Relaxed surfaces of Y3Tl (P63/mmc)

Miller indices refer to the conventional cell with roughly a = 6.9 Å, c = 5.7 Å. A slab's termination, or an adsorbate's site, needn't be the most stable one. Unless it was free, the lattice is the bulk crystal's, which may come from another functional.

A (0001) slab with CO2H added as an adsorbate (1 C, 1 H, 2 O, 4 Tl and 12 Y atoms, net moment 3.8 μB), relaxed in RPBE with the first 8 atoms held:
20
Lattice="6.9865 0 0 -3.4932 6.0504 0 0 0 23.9249" pbc="T T F"
Y 1.77 1.022 6.376
Y 5.216 1.022 6.376
Y 3.493 4.007 6.376
Tl 0 4.034 6.54
Tl 3.493 2.017 9.24
Y 0 2.049 9.271
Y -1.719 5.026 9.271
Y 1.719 5.026 9.271
Y 5.217 1.002 12.138
Y 1.76 1.041 12.167
Tl -0.015 4.034 12.204
Y 3.464 4.002 12.179
Tl 3.577 1.972 14.715
Y -0.038 2.071 15.149
Y -1.808 5.08 15.123
Y 1.671 5.034 15.207
C -0.224 4.134 16.36
O 0.94 3.455 16.653
O -1.005 4.664 17.492
H -1.448 3.922 17.949

A (0001) slab with CO2H added as an adsorbate (1 C, 1 H, 2 O, 4 Tl and 12 Y atoms, net moment 4 μB), relaxed in RPBE with the first 8 atoms held:
20
Lattice="6.9865 0 0 -3.4932 6.0504 0 0 0 23.9249" pbc="T T F"
Y 1.77 1.022 6.376
Y 5.216 1.022 6.376
Y 3.493 4.007 6.376
Tl 0 4.034 6.54
Tl 3.493 2.017 9.24
Y 0 2.049 9.271
Y -1.719 5.026 9.271
Y 1.719 5.026 9.271
Y 1.759 1.063 12.066
Tl 0.049 4.012 12.132
Y 3.483 4.016 12.151
Y 5.208 0.998 12.288
Tl 3.523 2.051 14.798
Y -1.49 5.021 14.992
Y 0.218 1.945 15.25
Y 2.042 5.021 15.405
C -2.972 5.913 16.409
O 6.354 0.537 16.794
O -2.114 5.4 17.476
H 1.857 0.096 17.891

A (0001) slab with CO2H added as an adsorbate (1 C, 1 H, 2 O, 4 Tl and 12 Y atoms, net moment 3.6 μB), relaxed in RPBE with the first 8 atoms held:
20
Lattice="6.9865 0 0 -3.4932 6.0504 0 0 0 23.9249" pbc="T T F"
Y 1.77 1.022 6.376
Y 5.216 1.022 6.376
Y 3.493 4.007 6.376
Tl 0 4.034 6.54
Tl 3.493 2.017 9.24
Y 0 2.049 9.271
Y -1.719 5.026 9.271
Y 1.719 5.026 9.271
Y 1.753 1.017 12.167
Y 5.233 1.068 12.156
Tl -0.012 4.028 12.176
Y 3.547 4.001 12.159
Tl 3.382 1.954 14.712
Y 1.665 4.992 14.894
Y 0.009 2.039 15.229
Y -1.723 5.05 15.237
O -0.949 3.492 16.603
C 0.257 4.177 16.617
O 0.6 4.373 17.974
H 1.463 4.822 18.019

A (0001) slab with CO2H added as an adsorbate (1 C, 1 H, 2 O, 4 Tl and 12 Y atoms, net moment 3.5 μB), relaxed in RPBE with the first 8 atoms held:
20
Lattice="6.9865 0 0 -3.4932 6.0504 0 0 0 23.9249" pbc="T T F"
Y 1.77 1.022 6.376
Y 5.216 1.022 6.376
Y 3.493 4.007 6.376
Tl 0 4.034 6.54
Tl 3.493 2.017 9.24
Y 0 2.049 9.271
Y -1.719 5.026 9.271
Y 1.719 5.026 9.271
Y 1.785 1.046 12.137
Y 3.448 3.952 12.128
Tl 0.04 4.019 12.184
Y 5.326 0.997 12.252
Tl 3.609 1.914 14.682
Y -1.666 4.982 14.838
Y 0.207 2.043 15.337
Y 1.793 4.966 15.305
O -0.389 4.27 16.358
O 1.648 3.443 16.87
C 0.316 3.353 17.218
H 0.065 3.481 18.278

A (0001) slab (4 Tl and 12 Y atoms, net moment 3.9 μB), relaxed in RPBE with the first 8 atoms held:
16
Lattice="6.9865 0 0 -3.4932 6.0504 0 0 0 23.9249" pbc="T T F"
Y 1.77 1.022 6.376
Y 5.216 1.022 6.376
Y 3.493 4.007 6.376
Tl 0 4.034 6.54
Tl 3.493 2.017 9.24
Y 0 2.049 9.271
Y -1.719 5.026 9.271
Y 1.719 5.026 9.271
Y 1.773 1.017 12.166
Y 5.214 1.043 12.17
Tl -0.004 4.037 12.197
Y 3.471 4.008 12.164
Tl 3.472 2.028 14.899
Y 0.024 2.054 15.075
Y -1.761 5.015 15.058
Y 1.691 5.06 15.06
